Relaxed surfaces of AuInZn2Te4 (I-4)

Miller indices refer to the conventional cell with roughly a = 6.3 Å, c = 12.5 Å. A slab's termination, or an adsorbate's site, needn't be the most stable one. Unless it was free, the lattice is the bulk crystal's, which may come from another functional.

A (102) slab (5 Au, 5 In, 20 Te and 10 Zn atoms), relaxed in r2SCAN with the first 8 atoms held:
40
Lattice="6.2738 0 0 0 17.7282 0 0 0 23.3621" pbc="T T F"
Te 4.738 15.551 11.602
Zn 0 4.424 11.708
In 0 8.856 11.708
Te 4.597 11.124 11.714
Au 0 13.288 11.708
Zn 0 17.72 11.708
Te 4.814 2.214 11.76
Te 4.673 6.534 11.755
Te 4.833 6.677 6.641
Te 4.534 2.419 7.132
Te 4.529 15.496 7.169
Te 4.583 10.909 7.315
Au 5.633 0.11 7.834
Zn 5.771 4.587 7.918
Zn 5.858 8.675 7.903
In 5.812 13.256 8.138
Au 4.109 6.614 9.168
Zn 3.195 15.64 9.418
In 3.029 2.279 9.467
Te 1.668 8.701 9.45
Zn 3.073 10.928 9.509
Te 1.49 17.649 9.521
Te 1.532 4.659 9.557
Te 1.828 13.296 9.631
Te 1.617 4.336 13.827
Te 1.571 0.18 13.882
Te 1.594 13.133 13.921
In 3.074 15.518 13.906
Zn 2.975 6.653 13.97
Te 1.602 8.885 14.01
Zn 3.263 10.983 14.042
Au 3.696 2.329 14.219
In 5.585 4.221 15.398
Zn 5.817 13.193 15.489
Au 5.638 8.797 15.56
Zn 5.894 17.678 15.557
Te 4.36 6.559 16.199
Te 4.7 15.463 16.209
Te 4.549 11.128 16.283
Te 4.686 1.93 16.705

A (100) slab (4 Au, 4 In, 16 Te and 8 Zn atoms), relaxed in r2SCAN with the first 12 atoms held:
32
Lattice="6.2738 0 0 0 12.5238 0 0 0 26.8228" pbc="T T F"
Zn 3.137 0 11.843
Zn 0 3.131 11.843
Au 3.137 6.262 11.843
In 0 9.393 11.843
Te 4.738 1.524 13.303
Te 1.46 4.738 13.379
Te 1.677 11 13.444
Te 4.673 7.786 13.52
Au 0 0 14.98
In 3.137 3.131 14.98
Zn 0 6.262 14.98
Zn 3.137 9.393 14.98
Te 1 10.335 7.071
Te 5.143 8.39 7.198
Zn 3.07 9.513 8.635
In 2.124 4.268 8.835
Au 0.597 12.047 8.988
Zn 5.916 6.787 9.098
Te 4.839 4.736 10.197
Te 1.726 7.84 10.217
Te 4.562 11.047 10.25
Te 1.597 1.58 10.339
Te 1.54 7.842 16.484
Te 1.411 1.578 16.606
Te 4.848 4.785 16.573
Te 4.572 10.998 16.626
Zn 3.494 0.525 17.725
Au 2.54 5.785 17.835
In 1.013 10.53 17.988
Zn 0.067 3.251 18.187
Te 4.268 2.128 19.625
Te 2.137 4.073 19.752

A (102) slab (10 Au, 10 In, 40 Te and 20 Zn atoms), relaxed in r2SCAN with the first 32 atoms held:
80
Lattice="6.2738 0 0 0 35.4563 0 0 0 25.4201" pbc="T T F"
Te 4.738 15.551 11.602
Te 4.738 33.279 11.602
Zn 0 4.424 11.708
In 0 8.856 11.708
Te 4.597 11.124 11.714
Au 0 13.288 11.708
Zn 0 17.72 11.708
Zn 0 22.152 11.708
In 0 26.584 11.708
Te 4.597 28.852 11.714
Au 0 31.016 11.708
Zn 0 35.448 11.708
Te 4.814 2.214 11.76
Te 4.673 6.534 11.755
Te 4.814 19.942 11.76
Te 4.673 24.262 11.755
Te 1.601 4.467 13.818
Te 1.601 22.195 13.818
Te 1.46 0.04 13.93
Au 3.137 2.203 13.924
Zn 3.137 6.635 13.924
Zn 3.137 11.067 13.924
In 3.137 15.499 13.924
Te 1.46 17.768 13.93
Au 3.137 19.932 13.924
Zn 3.137 24.364 13.924
Zn 3.137 28.796 13.924
In 3.137 33.228 13.924
Te 1.677 8.858 13.976
Te 1.536 13.178 13.971
Te 1.677 26.586 13.976
Te 1.536 30.906 13.971
Te 4.799 6.693 6.667
Te 4.554 24.637 6.818
Te 4.539 2.468 7.078
Te 4.368 15.42 7.186
Te 4.535 33.331 7.182
Te 4.541 10.904 7.297
Te 4.517 28.84 7.257
Au 5.679 0.205 7.843
Zn 5.784 26.659 7.841
Zn 5.773 4.611 7.913
Zn 5.834 8.691 7.893
In 5.743 13.227 8.195
Au 6.058 17.085 8.223
In 5.823 31.114 8.15
Zn 5.955 23.289 8.391
In 4.425 19.541 8.723
Au 4.002 6.596 9.178
Au 3.538 24.032 9.294
Te 1.642 8.705 9.435
Te 1.589 26.515 9.385
Zn 3.184 33.406 9.425
In 3.098 2.3 9.453
Zn 3.069 10.917 9.521
Zn 3.05 15.68 9.519
Te 1.522 22.065 9.494
Zn 3.083 28.701 9.51
Te 1.508 35.425 9.539
Te 1.534 4.654 9.555
Te 1.794 13.286 9.625
Te 1.743 17.928 9.679
Te 1.827 31.068 9.65
In 5.663 4.332 15.51
Au 5.71 8.913 15.5
Au 5.712 26.485 15.519
Zn 5.754 30.906 15.543
Zn 5.762 13.296 15.572
Zn 5.773 35.401 15.593
In 5.858 21.882 15.818
Zn 5.986 17.88 15.941
Te 4.416 6.669 16.218
Te 4.479 11.172 16.181
Te 4.453 24.268 16.24
Te 4.502 28.793 16.166
Te 4.699 15.582 16.294
Te 4.641 33.175 16.297
Te 4.505 2.014 16.415
Te 3.89 19.764 16.558
Te 0.875 19.818 17.419

A (110) slab (3 Au, 3 In, 12 Te and 6 Zn atoms), relaxed in r2SCAN with the first 8 atoms held:
24
Lattice="7.6741 0 0 -2.545 7.2398 0 0 0 25.5838" pbc="T T F"
Te 0.07 2.735 11.606
Au 0 0 11.706
Zn 2.565 3.62 11.706
Te 2.572 6.267 11.805
Zn 3.837 0 13.924
Te 3.751 2.658 13.87
In -1.273 3.62 13.924
Te -1.244 6.44 13.978
Te 2.583 6.408 7.09
Te -0.14 2.742 7.155
Zn 7.316 0.306 7.879
Au 2.127 3.893 7.924
Zn -1.21 3.572 9.345
In 1.315 7.204 9.405
Te -1.327 6.239 9.481
Te 3.915 2.788 9.633
Te 2.646 6.219 16.033
Zn 7.625 0.022 16.14
Te 0.076 2.694 16.246
Au 3.058 3.175 16.407
In 3.502 0.559 17.561
Zn 6.083 3.925 17.788
Te -1.386 6.474 18.409
Te 3.954 2.956 18.939

A (103) slab (6 Au, 6 In, 24 Te and 12 Zn atoms), relaxed in r2SCAN with the first 18 atoms held:
48
Lattice="11.7309 0 0 3.3553 12.0907 0 0 0 24.7665" pbc="T T F"
Au 6.698 1.397 10.646
Au 8.376 7.442 10.646
Te 9.267 2.278 10.985
Te 10.945 8.323 10.985
Zn 10.886 0.235 11.514
Zn 12.563 6.28 11.514
Te 1.635 1.062 12.001
Te 3.313 7.107 12.001
Zn 5.02 5.118 12.383
Zn 6.698 11.163 12.383
Te 5.756 0.064 12.843
Te 7.433 6.109 12.843
In 9.208 3.956 13.252
In 10.886 10.001 13.252
Te 11.798 4.977 13.703
Te 13.476 11.022 13.703
Au 1.665 2.793 14.121
Au 3.343 8.839 14.121
Te 2.786 1.222 7.393
Te 4.293 6.996 7.421
Au 0.663 0.007 8.144
Te 10.104 12.06 8.225
Te 8.484 5.929 8.311
Zn 5.985 5.506 8.602
Zn 7.632 11.553 8.629
Te 12.515 4.901 9.267
Zn 11.426 10.296 9.382
Zn 10.006 4.278 9.468
Te 14.058 10.671 9.454
In 4.207 8.497 9.66
In 2.452 2.705 9.779
Te 6.779 9.664 10.233
Te 5.118 3.605 10.256
Te 4.231 3.714 14.485
Te 5.925 9.745 14.481
Zn 6.001 1.676 14.991
Zn 7.494 7.521 15.097
Zn 10.24 0.928 15.323
Zn 12.189 6.866 15.395
Te 10.043 8.398 15.437
Te 8.372 2.675 15.613
In 6.031 12.06 16.013
In 4.488 5.939 16.156
Te 0.629 1.687 16.549
Te 2.463 7.74 16.615
Au 9.436 10.59 16.646
Te 5.013 0.734 17.313
Te 6.8 6.561 17.369
